Relaxed point defects in CsZn3CdGa3Al2Te3Se9 (P1)

Each is one defect in a periodic cell, named by the atoms that it adds and removes. Nearby atoms may have rearranged, and its site needn't be the most stable one. Unless it was free, the lattice is the bulk crystal's, which may come from another functional.

Al in place of one Se atom (Al7Cd3Cs3Ga9Se26Te9Zn9, charge +5), relaxed in r2SCAN+rVV10:
66
Lattice="-5.3335 4.8033 7.7774 -6.2726 3.6763 -7.8672 -8.8351 -12.2209 7.871" pbc="T T T"
Se -8.656 2.006 -5.211
Al -6.988 0.328 -4.52
Al -8.2 2.591 -3.015
Se -6.109 1.705 -2.597
Zn -9.55 5.79 -2.594
Se -10.066 3.452 -2.023
Te -10.494 -3.143 -1.4
Ga -4.176 0.212 -1.352
Te -5.743 -1.569 -0.487
Ga -8.786 -4.645 -0.252
Ga -11.782 3.782 0.025
Cs -9.057 -0.125 0.201
Cd -12.461 -3.008 0.489
Te -12.418 1.396 0.606
Te -3.361 1.616 0.69
Se -7.402 3.054 1.1
Se -13.552 -5.403 1.235
Se -10.518 5.043 1.696
Se -7.917 -3.497 1.818
Ga -5.527 1.993 2.189
Ga -11.607 -6.418 2.348
Ga -14.354 1.925 2.394
Se -11.396 -1.74 2.525
Se -12.344 -8.723 2.697
Al -14.872 -4.144 2.677
Se -6.397 -0.146 2.769
Se -15.068 -0.27 2.901
Al -8.933 3.544 2.914
Al -6.31 -4.934 2.978
Al -9.763 -3.196 3.407
Se -7.125 -7.086 3.462
Se -9.841 1.467 3.498
Zn -4.842 -1.528 3.857
Se -4.71 3.417 3.974
Zn -13.207 -1.274 4.122
Se -10.699 -5.261 4.224
Se -13.387 3.251 4.194
Zn -16.875 0.232 4.468
Zn -8.025 0.221 4.558
Se -7.957 4.936 4.638
Zn -13.502 -8.513 4.684
Se -5.294 -3.677 4.793
Se -14.129 -3.57 4.791
Zn -8.838 -6.693 5.113
Zn -11.577 1.8 5.141
Se -17.939 -1.898 5.262
Se -8.989 -1.912 5.334
Se -9.571 -8.879 6.046
Ga -16.111 -3.135 6.14
Se -12.233 -0.33 6.122
Ga -7.237 -3.261 6.222
Te -13.164 -6.807 6.488
Te -6.889 1.72 6.493
Te -17.097 -5.352 7.093
Te -8.357 -5.32 7.259
Ga -11.353 -8.319 7.502
Cs -8.748 -12.066 7.786
Cs -11.551 -3.593 7.813
Cd -9.112 1.497 8.076
Te -15.053 -2.151 8.345
Cd -15.14 -6.855 8.439
Se -9.919 -0.669 9.142
Se -10.62 -7.073 9.572
Se -14.027 -5.338 10.228
Al -12.423 -6.76 11.195
Zn -15.863 -4.996 11.796

Al in place of one Se atom (Al7Cd3Cs3Ga9Se26Te9Zn9, charge -1), loosely relaxed in r2SCAN+rVV10:
66
Lattice="-5.3335 4.8033 7.7774 -6.2726 3.6763 -7.8672 -8.8351 -12.2209 7.871" pbc="T T T"
Al -7.192 0.464 -4.438
Zn -8.919 5.453 -2.751
Se -6.395 1.782 -2.568
Se -9.721 3.284 -1.8
Ga -4.578 0.524 -1.643
Te -10.525 -3.203 -1.273
Te -5.648 -1.54 -0.549
Ga -11.522 3.798 -0.294
Ga -8.776 -4.742 -0.208
Cs -8.962 0.051 0.005
Te -3.59 1.777 0.45
Te -12.401 1.495 0.584
Cd -12.532 -3.091 0.661
Se -13.515 -5.522 1.061
Se -7.342 3.125 1.217
Se -7.855 -3.556 1.842
Se -10.678 4.97 1.772
Ga -11.662 -6.46 2.308
Ga -5.474 2.053 2.323
Ga -14.328 1.867 2.423
Se -2.552 -1.769 2.523
Se -11.262 -1.657 2.471
Al -15.166 -5.087 2.831
Se -12.439 -8.664 2.903
Se -6.195 -0.169 2.865
Al -8.975 3.617 2.917
Al -6.224 -4.954 3.027
Se -14.938 -0.346 3.043
Se -16.176 -7.216 3.313
Al -9.713 -3.174 3.371
Se -9.795 1.476 3.487
Se -7.052 -7.088 3.598
Zn -4.446 -1.39 4.076
Se -10.733 -5.195 4.192
Se -13.391 3.207 4.207
Se -4.495 3.238 4.163
Zn -13.023 -1.651 4.288
Zn -14.285 -8.272 4.437
Zn -7.934 0.229 4.524
Zn -16.8 0.09 4.57
Al -14.076 -3.813 4.716
Se -8.009 4.931 4.687
Se -5.291 -3.632 4.809
Zn -8.883 -6.645 5.128
Zn -11.545 1.813 5.152
Se -17.866 -2.04 5.291
Se -8.955 -1.92 5.305
Se -9.731 -8.762 6.054
Ga -16.014 -3.481 6.188
Se -12.183 -0.309 6.185
Te -13.406 -6.571 6.307
Ga -7.191 -3.238 6.261
Te -6.964 1.668 6.478
Te -17.44 -5.384 7.293
Te -8.318 -5.305 7.289
Ga -11.557 -8.089 7.471
Cs -9.032 -12.069 7.773
Cs -11.565 -3.63 8.043
Cd -15.276 -6.689 8.403
Te -15.058 -2.219 8.428
Cd -8.99 1.671 8.36
Se -9.886 -0.681 9.153
Se -10.587 -7.195 9.592
Se -14.032 -5.452 10.351
Al -12.382 -6.914 11.236
Zn -15.98 -5.036 11.835

Al in place of one Se atom (Al7Cd3Cs3Ga9Se26Te9Zn9, charge -3), loosely relaxed in r2SCAN+rVV10:
66
Lattice="-5.3335 4.8033 7.7774 -6.2726 3.6763 -7.8672 -8.8351 -12.2209 7.871" pbc="T T T"
Cs -6.422 3.461 -7.505
Al -7.152 0.462 -4.409
Zn -8.9 5.529 -2.733
Se -6.406 1.743 -2.511
Se -9.71 3.349 -1.765
Ga -4.587 0.478 -1.585
Te -10.491 -3.088 -1.247
Te -5.704 -1.619 -0.576
Ga -11.53 3.801 -0.269
Ga -8.837 -4.753 -0.247
Cs -8.977 0.076 0.059
Al -13.855 -5.614 0.308
Te -12.428 1.505 0.554
Te -3.5 1.58 0.562
Cd -12.554 -3.447 0.855
Se -7.295 3.166 1.243
Se -7.917 -3.512 1.819
Se -10.639 4.986 1.776
Ga -12.294 -6.234 2.132
Ga -14.378 1.952 2.325
Ga -5.419 2.08 2.35
Se -11.341 -1.695 2.5
Al -14.865 -5.026 2.583
Se -2.535 -1.765 2.586
Se -12.473 -8.757 2.914
Se -15.109 -0.224 2.9
Se -6.174 -0.139 2.882
Al -8.929 3.639 2.947
Al -6.284 -4.897 2.983
Al -9.793 -3.233 3.423
Se -9.796 1.497 3.447
Se -16.059 -7.039 3.493
Se -7.081 -7.036 3.553
Zn -13.286 -1.479 4.033
Zn -10.726 -9.822 4.107
Zn -4.442 -1.355 4.128
Se -10.692 -5.251 4.182
Se -13.398 3.201 4.151
Se -4.501 3.297 4.196
Zn -14.218 -8.295 4.471
Zn -7.96 0.225 4.5
Se -14.246 -3.666 4.632
Zn -16.816 0.284 4.59
Se -5.305 -3.596 4.772
Se -8.003 4.882 4.77
Zn -11.581 1.746 5.093
Zn -8.901 -6.581 5.154
Se -17.861 -1.917 5.236
Se -8.964 -1.88 5.281
Se -12.316 -0.382 6.019
Se -9.67 -8.806 6.083
Ga -7.24 -3.254 6.224
Ga -16.004 -3.18 6.194
Te -13.242 -6.865 6.453
Te -6.983 1.65 6.472
Te -17.251 -5.244 7.22
Te -8.173 -5.329 7.314
Ga -11.454 -8.264 7.625
Cs -11.561 -3.696 7.716
Cd -15.172 -6.643 8.408
Te -14.995 -2.219 8.409
Cd -8.986 1.725 8.383
Se -9.957 -0.623 9.077
Se -10.622 -7.158 9.631
Se -14.081 -5.388 10.418
Al -12.401 -6.855 11.203

Al in place of one Se atom (Al7Cd3Cs3Ga9Se26Te9Zn9, charge +2, atomic moments summing to 0.5 μB), relaxed in r2SCAN+rVV10:
66
Lattice="-5.3335 4.8033 7.7774 -6.2726 3.6763 -7.8672 -8.8351 -12.2209 7.871" pbc="T T T"
Al -7.168 0.489 -4.473
Zn -8.918 5.412 -2.743
Se -6.401 1.732 -2.539
Se -9.699 3.311 -1.762
Ga -4.584 0.46 -1.628
Te -10.554 -3.094 -1.298
Te -5.739 -1.568 -0.545
Ga -11.544 3.845 -0.317
Ga -8.864 -4.627 -0.17
Cs -9.006 0.103 0.032
Cd -12.642 -3.063 0.514
Te -12.473 1.548 0.543
Te -3.539 1.611 0.532
Se -13.502 -5.543 0.978
Se -7.316 3.1 1.244
Se -10.644 5.016 1.722
Se -8.045 -3.49 1.917
Ga -11.701 -6.557 2.224
Ga -14.406 2.08 2.289
Ga -5.468 2.019 2.375
Se -11.541 -1.714 2.49
Se -2.517 -1.692 2.541
Al -15.117 -5.185 2.716
Se -12.388 -8.756 2.859
Se -6.201 -0.193 2.885
Se -15.139 -0.146 2.873
Al -9 3.602 2.898
Al -6.308 -4.847 3.041
Se -16.07 -7.233 3.387
Se -9.854 1.46 3.444
Al -9.908 -3.112 3.454
Se -7.143 -7.012 3.585
Zn -13.178 -0.84 4.024
Zn -4.418 -1.347 4.1
Se -11.051 -5.172 4.207
Se -13.424 3.243 4.151
Se -4.441 3.217 4.207
Zn -14.208 -8.459 4.429
Zn -7.983 0.24 4.496
Zn -16.866 0.231 4.564
Se -8.018 4.871 4.697
Se -5.338 -3.58 4.819
Al -13.572 -4.759 4.887
Zn -11.563 1.841 5.119
Se -17.512 -2.089 5.228
Zn -8.82 -6.773 5.275
Se -9.081 -1.87 5.334
Se -9.612 -8.919 6.054
Ga -15.618 -3.395 6.124
Ga -7.258 -3.168 6.218
Se -12.32 -0.341 6.163
Te -7.006 1.675 6.439
Te -13.331 -6.952 6.485
Te -17.064 -5.31 7.144
Te -8.428 -5.237 7.259
Ga -11.341 -8.352 7.586
Cs -5.376 4.763 7.699
Cs -11.567 -3.633 8.134
Te -14.943 -2.184 8.442
Cd -8.984 1.793 8.358
Cd -15.213 -6.737 8.607
Se -10.026 -0.533 9.096
Se -10.45 -7.243 9.641
Se -13.898 -5.448 10.443
Al -12.281 -6.977 11.28
Zn -15.952 -5.143 11.844

Al in place of one Se atom (Al7Cd3Cs3Ga9Se26Te9Zn9, charge +4, atomic moments summing to 0.5 μB), loosely relaxed in r2SCAN+rVV10:
66
Lattice="-5.3335 4.8033 7.7774 -6.2726 3.6763 -7.8672 -8.8351 -12.2209 7.871" pbc="T T T"
Se -8.69 2.018 -5.214
Al -7.066 0.379 -4.45
Al -7.978 3.274 -3.26
Zn -9.278 5.565 -2.692
Se -6.221 1.72 -2.544
Se -9.959 3.281 -1.888
Te -10.512 -3.161 -1.381
Ga -4.274 0.292 -1.434
Te -5.724 -1.568 -0.519
Ga -8.8 -4.672 -0.247
Ga -11.712 3.804 -0.055
Cs -9.053 -0.043 0.121
Cd -12.479 -3.024 0.503
Te -12.415 1.434 0.599
Te -3.383 1.589 0.66
Se -7.375 3.055 1.138
Se -13.579 -5.417 1.227
Se -7.927 -3.507 1.808
Se -10.573 5.021 1.751
Ga -5.513 1.978 2.233
Ga -11.632 -6.421 2.352
Ga -14.357 1.955 2.369
Se -11.406 -1.735 2.516
Se -12.387 -8.706 2.723
Al -14.903 -4.145 2.659
Se -6.322 -0.185 2.823
Se -15.08 -0.244 2.893
Al -8.943 3.545 2.913
Al -6.296 -4.923 2.969
Al -9.771 -3.195 3.394
Se -7.119 -7.078 3.459
Se -9.83 1.451 3.495
Zn -4.711 -1.507 3.984
Se -4.572 3.29 4.044
Zn -13.232 -1.28 4.108
Se -10.705 -5.262 4.218
Se -13.4 3.226 4.2
Zn -16.88 0.221 4.475
Zn -8.003 0.207 4.562
Se -7.947 4.905 4.648
Zn -13.635 -8.567 4.687
Se -5.309 -3.699 4.802
Se -14.156 -3.58 4.777
Zn -8.847 -6.701 5.103
Zn -11.571 1.78 5.137
Se -17.931 -1.929 5.259
Se -9.002 -1.93 5.325
Se -9.615 -8.878 6.024
Se -12.256 -0.356 6.116
Ga -16.124 -3.181 6.169
Ga -7.227 -3.248 6.229
Te -13.192 -6.81 6.444
Te -6.918 1.711 6.485
Te -17.128 -5.389 7.116
Te -8.34 -5.327 7.242
Ga -11.408 -8.346 7.484
Cs -11.572 -3.579 7.837
Cd -9.037 1.638 8.201
Cd -15.133 -6.851 8.431
Te -15.055 -2.177 8.364
Se -9.908 -0.606 9.116
Se -10.651 -7.077 9.55
Se -14.033 -5.384 10.271
Al -12.435 -6.829 11.216
Zn -15.924 -5.035 11.788
Cs -14.128 -7.287 15.522

Al in place of one Se atom (Al7Cd3Cs3Ga9Se26Te9Zn9, charge -2, atomic moments summing to 0.3 μB), loosely relaxed in r2SCAN+rVV10:
66
Lattice="-5.3335 4.8033 7.7774 -6.2726 3.6763 -7.8672 -8.8351 -12.2209 7.871" pbc="T T T"
Cs -6.386 3.629 -7.609
Al -7.141 0.484 -4.447
Zn -8.958 5.499 -2.677
Se -6.415 1.743 -2.518
Se -9.72 3.321 -1.755
Ga -4.615 0.465 -1.577
Te -10.366 -3.073 -1.389
Te -5.729 -1.636 -0.578
Ga -11.541 3.806 -0.27
Cs -8.973 0.089 0.074
Cd -12.425 -3.242 0.526
Te -12.43 1.498 0.532
Te -3.539 1.576 0.581
Al -13.709 -5.397 0.72
Se -7.296 3.173 1.254
Se -10.624 5.01 1.749
Se -7.923 -3.544 1.789
Ga -11.997 -6.426 2.17
Ga -14.378 1.946 2.297
Se -11.35 -1.719 2.447
Ga -5.443 2.075 2.372
Se -2.523 -1.741 2.552
Al -15.173 -5.008 2.712
Se -15.115 -0.243 2.859
Se -6.181 -0.149 2.884
Al -8.944 3.646 2.944
Se -12.434 -8.782 2.988
Al -6.277 -4.913 2.97
Al -9.805 -3.256 3.364
Se -9.804 1.5 3.44
Se -16.104 -7.091 3.545
Se -7.094 -7.052 3.538
Zn -13.29 -1.488 3.975
Se -10.709 -5.298 4.139
Zn -4.422 -1.351 4.103
Se -13.377 3.214 4.093
Zn -10.686 -9.845 4.219
Se -4.522 3.287 4.231
Zn -14.206 -8.298 4.533
Zn -16.831 0.248 4.545
Zn -7.97 0.231 4.494
Se -14.253 -3.693 4.609
Se -5.301 -3.597 4.745
Se -8.023 4.87 4.791
Zn -8.908 -6.644 5.145
Zn -11.59 1.743 5.079
Se -8.985 -1.9 5.227
Se -17.871 -1.912 5.315
Se -12.304 -0.421 5.973
Se -9.634 -8.828 6.194
Ga -16.017 -3.223 6.177
Ga -7.232 -3.217 6.179
Te -13.242 -6.833 6.489
Te -6.99 1.654 6.475
Te -17.255 -5.253 7.246
Te -8.226 -5.282 7.248
Ga -14.134 0.041 7.494
Ga -11.491 -8.288 7.64
Cs -11.55 -3.677 7.737
Te -14.96 -2.247 8.371
Cd -8.996 1.727 8.378
Cd -15.174 -6.644 8.456
Se -9.962 -0.63 9.057
Se -10.701 -7.133 9.672
Se -14.099 -5.368 10.463
Al -12.456 -6.842 11.288

Al in place of one Te atom (Al7Cd3Cs3Ga9Se27Te8Zn9, charge +1), loosely relaxed in r2SCAN+rVV10:
66
Lattice="-5.3335 4.8033 7.7774 -6.2726 3.6763 -7.8672 -8.8351 -12.2209 7.871" pbc="T T T"
Al -7.259 0.39 -4.511
Zn -6.018 3.816 -3.238
Zn -9.185 5.555 -2.668
Se -6.562 1.578 -2.527
Se -9.731 3.32 -1.821
Ga -4.598 0.439 -1.673
Te -10.584 -3.208 -1.294
Te -5.686 -1.611 -0.573
Ga -11.542 3.793 -0.315
Ga -8.863 -4.722 -0.167
Cs -8.996 -0.001 0.059
Cs -0.244 0.117 0.053
Te -3.646 2.075 0.173
Te -12.388 1.466 0.543
Cd -12.545 -3.152 0.649
Se -7.393 3.148 1.136
Se -13.52 -5.523 1.434
Se -10.7 4.984 1.742
Se -7.925 -3.513 1.821
Ga -5.484 2.101 2.182
Ga -14.358 1.917 2.29
Se -2.529 -1.723 2.491
Ga -11.665 -6.443 2.635
Se -11.424 -1.78 2.577
Se -6.152 -0.13 2.774
Al -6.197 -4.891 2.923
Se -15.067 -0.292 2.863
Al -8.996 3.604 2.858
Al -15.139 -4.928 3.106
Se -6.998 -7.064 3.407
Al -9.73 -3.171 3.445
Se -9.815 1.452 3.436
Se -16.298 -6.977 3.46
Se -12.419 -8.439 3.936
Zn -4.438 -1.345 4.031
Zn -13.323 -1.464 4.14
Se -13.447 3.137 4.141
Se -4.583 3.315 4.079
Se -10.573 -5.23 4.372
Zn -7.9 0.27 4.439
Zn -16.813 0.172 4.483
Se -5.287 -3.612 4.746
Se -8.025 4.871 4.67
Se -14.172 -3.744 4.955
Zn -8.635 -6.713 5.09
Zn -11.568 1.754 5.107
Se -17.876 -1.983 5.213
Se -8.943 -1.858 5.302
Se -9.187 -8.921 6.073
Se -12.363 -0.398 6.113
Ga -7.178 -3.2 6.203
Ga -16.171 -3.291 6.278
Al -12.991 -7.799 6.431
Te -6.93 1.68 6.418
Te -8.284 -5.323 7.262
Ga -10.755 -7.622 7.365
Te -17.335 -5.32 7.352
Cs -11.644 -3.682 7.834
Cd -15.071 -6.886 7.886
Cd -8.943 1.722 8.297
Te -15.161 -2.227 8.523
Se -9.903 -0.631 9.012
Se -10.38 -7.121 9.782
Se -14.074 -5.564 10.106
Al -12.399 -6.895 11.145
Zn -15.702 -5.214 11.972

Al in place of one Te atom (Al7Cd3Cs3Ga9Se27Te8Zn9, charge +3), relaxed in r2SCAN+rVV10:
66
Lattice="-5.3335 4.8033 7.7774 -6.2726 3.6763 -7.8672 -8.8351 -12.2209 7.871" pbc="T T T"
Al -7.227 0.396 -4.457
Zn -5.867 3.626 -3.707
Zn -9.106 5.457 -2.648
Se -6.467 1.676 -2.505
Se -9.702 3.287 -1.752
Ga -4.584 0.476 -1.594
Te -10.575 -3.165 -1.329
Te -5.695 -1.586 -0.552
Ga -11.54 3.78 -0.282
Ga -8.841 -4.654 -0.212
Cs -0.213 0.072 -0.036
Cs -9.004 -0.009 0.062
Te -3.577 1.731 0.533
Cd -12.55 -3.068 0.573
Te -12.397 1.465 0.584
Se -13.626 -5.435 1.233
Se -7.348 3.049 1.217
Se -10.667 4.973 1.781
Se -7.959 -3.532 1.873
Ga -11.703 -6.381 2.245
Ga -14.37 1.955 2.308
Ga -5.495 2.001 2.391
Se -11.456 -1.804 2.583
Se -2.49 -1.7 2.559
Se -15.09 -0.274 2.838
Se -6.197 -0.212 2.89
Al -9.037 3.529 2.905
Al -15.184 -4.884 2.989
Al -6.192 -4.883 2.96
Se -12.356 -8.471 3.457
Se -16.222 -6.964 3.469
Al -9.715 -3.071 3.475
Se -9.835 1.392 3.473
Zn -13.352 -1.393 4.131
Zn -4.414 -1.374 4.098
Se -10.702 -5.343 4.224
Se -13.441 3.158 4.174
Se -4.555 3.291 4.209
Zn -16.804 0.175 4.481
Zn -7.938 0.239 4.542
Se -8.033 4.82 4.71
Se -14.207 -3.705 4.828
Se -5.287 -3.628 4.791
Zn -8.515 -6.703 5.118
Zn -11.576 1.773 5.126
Se -17.926 -1.923 5.317
Al -11.445 -7.36 5.423
Se -8.984 -1.889 5.392
Se -9.605 -8.81 6.003
Se -12.349 -0.381 6.106
Ga -16.132 -3.236 6.22
Ga -7.166 -3.217 6.245
Te -6.95 1.659 6.481
Te -8.352 -5.309 7.241
Te -17.304 -5.274 7.286
Ga -11.769 -8.035 7.77
Cs -11.609 -3.606 7.795
Te -15.078 -2.196 8.416
Cd -8.948 1.776 8.371
Cd -15.483 -6.734 8.66
Se -9.913 -0.588 9.038
Se -10.549 -7.097 9.708
Se -13.936 -5.434 10.234
Se -12.33 -2.28 11.163
Al -12.377 -6.912 11.297
Zn -15.735 -5.371 11.885

Al in place of one Te atom (Al7Cd3Cs3Ga9Se27Te8Zn9, charge -1), loosely relaxed in r2SCAN+rVV10:
66
Lattice="-5.3335 4.8033 7.7774 -6.2726 3.6763 -7.8672 -8.8351 -12.2209 7.871" pbc="T T T"
Al -7.156 0.456 -4.408
Zn -8.989 5.496 -2.739
Se -6.364 1.769 -2.543
Se -9.706 3.315 -1.77
Ga -4.556 0.477 -1.637
Te -10.487 -3.838 -1.033
Te -5.661 -1.605 -0.594
Ga -11.511 3.823 -0.273
Cs -9.023 -0.138 0.024
Te -3.493 1.527 0.545
Te -12.388 1.515 0.601
Cd -12.577 -3.081 0.652
Se -7.326 3.058 1.167
Se -13.629 -5.398 1.322
Se -10.641 4.994 1.775
Se -7.736 -3.436 1.962
Ga -11.56 -6.428 2.295
Ga -5.464 1.987 2.296
Ga -14.345 1.944 2.365
Se -11.322 -1.75 2.536
Se -2.505 -1.744 2.581
Se -12.428 -8.634 2.897
Al -15.257 -4.901 2.947
Se -15.073 -0.248 2.922
Se -6.177 -0.221 2.891
Al -8.924 3.611 2.883
Al -6.17 -4.9 3.117
Al -9.707 -3.237 3.446
Se -9.742 1.464 3.427
Se -16.085 -7.065 3.483
Se -7.09 -7.031 3.566
Zn -13.262 -1.441 4.098
Zn -4.42 -1.416 4.128
Se -4.553 3.244 4.117
Se -13.406 3.19 4.21
Se -10.722 -5.221 4.293
Zn -14.186 -8.27 4.506
Zn -16.917 0.092 4.514
Zn -7.915 0.227 4.538
Se -14.239 -3.659 4.706
Se -7.995 4.915 4.678
Se -5.188 -3.684 4.936
Zn -11.497 1.809 5.057
Zn -8.908 -6.689 5.163
Se -8.907 -1.927 5.337
Se -12.075 -0.372 5.96
Se -9.645 -8.872 6.073
Ga -7.158 -3.254 6.286
Ga -16.06 -3.145 6.252
Te -13.215 -6.855 6.477
Te -6.951 1.689 6.49
Te -17.264 -5.283 7.184
Te -8.325 -5.303 7.297
Ga -11.468 -8.37 7.551
Cs -11.714 -3.63 7.823
Cs -8.878 -12.092 7.933
Ga -13.511 -0.331 7.899
Al -15.565 -1.543 8.022
Cd -15.248 -6.763 8.348
Cd -8.957 1.737 8.392
Se -9.922 -0.613 9.142
Se -10.648 -7.197 9.604
Se -14.113 -5.374 10.263
Al -12.517 -6.898 11.138
Zn -16.002 -5.017 11.837
Se -11.713 -5.727 13.033

Al in place of one Te atom (Al7Cd3Cs3Ga9Se27Te8Zn9, charge -3), loosely relaxed in r2SCAN+rVV10:
66
Lattice="-5.3335 4.8033 7.7774 -6.2726 3.6763 -7.8672 -8.8351 -12.2209 7.871" pbc="T T T"
Al -7.15 0.479 -4.435
Zn -8.898 5.489 -2.729
Se -6.386 1.757 -2.534
Se -9.697 3.301 -1.781
Ga -4.596 0.445 -1.616
Te -10.419 -3.258 -1.321
Te -5.717 -1.636 -0.595
Ga -11.502 3.818 -0.286
Cs -9.005 -0.044 0.092
Cd -12.425 -3.159 0.537
Te -3.521 1.544 0.546
Te -12.427 1.523 0.57
Se -7.32 3.102 1.224
Se -13.522 -5.42 1.27
Se -10.632 4.993 1.762
Se -7.92 -3.478 1.877
Ga -11.355 -6.529 2.077
Ga -14.411 1.969 2.337
Ga -5.453 2.023 2.336
Se -11.351 -1.751 2.504
Se -2.503 -1.716 2.555
Se -12.466 -8.678 2.917
Al -15.13 -4.889 2.936
Se -15.132 -0.224 2.855
Se -6.195 -0.19 2.895
Al -8.951 3.605 2.921
Al -6.328 -4.864 3.006
Se -16.03 -7.055 3.449
Al -9.738 -3.23 3.433
Se -7.108 -7.04 3.53
Se -9.788 1.467 3.476
Zn -13.301 -1.462 4.028
Zn -4.432 -1.4 4.108
Se -13.398 3.222 4.142
Se -10.755 -5.226 4.237
Se -4.488 3.218 4.17
Zn -14.169 -8.258 4.525
Zn -16.891 0.179 4.564
Zn -7.937 0.234 4.552
Se -14.262 -3.623 4.717
Se -8.019 4.897 4.717
Se -5.267 -3.64 4.817
Zn -8.938 -6.641 5.104
Zn -11.623 1.693 5.091
Se -17.901 -1.969 5.277
Se -8.953 -1.895 5.345
Se -12.359 -0.398 5.981
Se -9.678 -8.831 6.083
Ga -7.19 -3.253 6.243
Te -13.242 -6.829 6.522
Te -6.943 1.706 6.496
Ga -15.916 -2.937 6.568
Te -17.276 -5.278 7.183
Te -8.249 -5.351 7.273
Ga -11.474 -8.322 7.591
Cs -11.483 -3.591 7.609
Ga -14.357 -0.427 7.632
Cs -8.843 -12.044 7.905
Cd -15.27 -6.67 8.412
Cd -8.979 1.747 8.381
Al -14.653 -2.627 8.734
Se -9.977 -0.58 9.105
Se -10.601 -7.198 9.643
Se -14.08 -5.486 10.411
Al -12.402 -6.896 11.286
Zn -16.044 -5.01 11.863

Al in place of one Te atom (Al7Cd3Cs3Ga9Se27Te8Zn9, charge +2, atomic moments summing to 0.5 μB), loosely relaxed in r2SCAN+rVV10:
66
Lattice="-5.3335 4.8033 7.7774 -6.2726 3.6763 -7.8672 -8.8351 -12.2209 7.871" pbc="T T T"
Al -7.217 0.405 -4.457
Zn -5.869 3.661 -3.684
Zn -9.094 5.498 -2.627
Se -6.474 1.682 -2.504
Se -9.701 3.297 -1.757
Ga -4.588 0.493 -1.553
Te -10.557 -3.149 -1.322
Te -5.707 -1.593 -0.55
Ga -11.53 3.782 -0.278
Ga -8.841 -4.664 -0.205
Cs -0.136 0.04 -0.05
Cs -8.982 0.028 0.087
Te -3.541 1.806 0.491
Cd -12.551 -3.072 0.571
Te -12.399 1.465 0.58
Se -13.639 -5.431 1.223
Se -7.312 3.096 1.243
Se -10.663 4.976 1.782
Se -7.958 -3.54 1.882
Ga -11.727 -6.376 2.281
Ga -14.37 1.954 2.31
Ga -5.454 1.993 2.361
Se -11.439 -1.82 2.587
Se -2.486 -1.699 2.553
Se -15.092 -0.273 2.838
Al -15.29 -4.853 2.9
Se -6.187 -0.212 2.893
Al -8.992 3.564 2.907
Al -6.183 -4.881 2.966
Se -16.251 -6.968 3.444
Se -12.37 -8.468 3.475
Al -9.733 -3.135 3.493
Se -9.823 1.421 3.469
Zn -13.354 -1.414 4.115
Zn -4.408 -1.367 4.098
Se -13.433 3.161 4.171
Se -4.549 3.304 4.215
Se -10.698 -5.368 4.253
Zn -16.796 0.159 4.505
Zn -7.94 0.233 4.525
Se -14.254 -3.709 4.748
Se -8.044 4.826 4.746
Se -5.277 -3.624 4.797
Zn -8.528 -6.758 5.109
Zn -11.568 1.766 5.125
Se -17.91 -1.936 5.364
Se -8.981 -1.902 5.381
Al -11.425 -7.463 5.523
Se -9.556 -8.834 5.989
Se -12.356 -0.396 6.097
Ga -16.126 -3.288 6.228
Ga -7.171 -3.233 6.244
Te -6.957 1.644 6.479
Te -8.348 -5.325 7.228
Te -17.118 -5.39 7.347
Ga -12.438 -7.787 7.835
Cs -11.625 -3.631 7.817
Cd -14.969 -6.86 8.361
Te -15.093 -2.188 8.426
Cd -8.952 1.782 8.37
Se -9.911 -0.588 9.036
Se -10.689 -7.091 9.634
Se -13.971 -5.376 10.301
Se -12.301 -2.274 11.172
Al -12.398 -6.862 11.308
Zn -15.746 -5.376 11.904

Al in place of one Te atom (Al7Cd3Cs3Ga9Se27Te8Zn9, charge -2, atomic moments summing to 0.3 μB), loosely relaxed in r2SCAN+rVV10:
66
Lattice="-5.3335 4.8033 7.7774 -6.2726 3.6763 -7.8672 -8.8351 -12.2209 7.871" pbc="T T T"
Al -7.158 0.474 -4.438
Zn -8.944 5.47 -2.75
Se -6.397 1.74 -2.523
Se -9.712 3.295 -1.787
Ga -4.584 0.452 -1.615
Te -10.424 -3.286 -1.297
Te -5.704 -1.63 -0.598
Ga -11.513 3.816 -0.287
Cs -9.005 -0.028 0.058
Cd -12.444 -3.163 0.557
Te -12.413 1.513 0.569
Te -3.515 1.539 0.555
Se -7.318 3.102 1.209
Se -13.495 -5.452 1.297
Se -10.634 4.991 1.764
Se -7.882 -3.452 1.886
Ga -11.463 -6.562 2.291
Ga -14.389 1.966 2.322
Ga -5.458 2.022 2.33
Se -11.361 -1.757 2.514
Se -2.504 -1.716 2.555
Al -15.148 -4.917 2.925
Se -15.124 -0.228 2.861
Se -6.196 -0.191 2.886
Al -8.946 3.602 2.91
Se -12.475 -8.713 2.972
Al -6.286 -4.881 3.009
Al -9.75 -3.236 3.432
Se -16.042 -7.067 3.46
Se -7.11 -7.041 3.529
Se -9.778 1.459 3.453
Zn -13.311 -1.44 4.037
Zn -4.437 -1.401 4.098
Se -13.405 3.213 4.145
Se -4.501 3.252 4.152
Se -10.739 -5.231 4.301
Zn -7.935 0.224 4.548
Zn -14.21 -8.289 4.568
Zn -16.879 0.164 4.555
Se -14.23 -3.652 4.698
Se -8.011 4.886 4.713
Se -5.265 -3.647 4.821
Zn -8.902 -6.666 5.147
Zn -11.585 1.745 5.063
Se -17.88 -1.993 5.27
Se -8.952 -1.918 5.334
Se -12.281 -0.375 5.971
Se -9.651 -8.855 6.099
Ga -7.185 -3.258 6.249
Ga -15.96 -3.126 6.414
Te -13.23 -6.84 6.523
Te -6.946 1.7 6.486
Te -17.282 -5.322 7.18
Te -8.261 -5.343 7.299
Ga -11.465 -8.344 7.588
Ga -14.093 -0.188 7.649
Cs -11.601 -3.589 7.726
Cs -8.847 -12.067 7.913
Cd -15.245 -6.697 8.42
Cd -8.97 1.748 8.379
Al -14.976 -2.279 8.512
Se -9.962 -0.592 9.091
Se -10.586 -7.204 9.631
Se -14.058 -5.41 10.366
Al -12.407 -6.876 11.244
Zn -16.005 -5.043 11.881
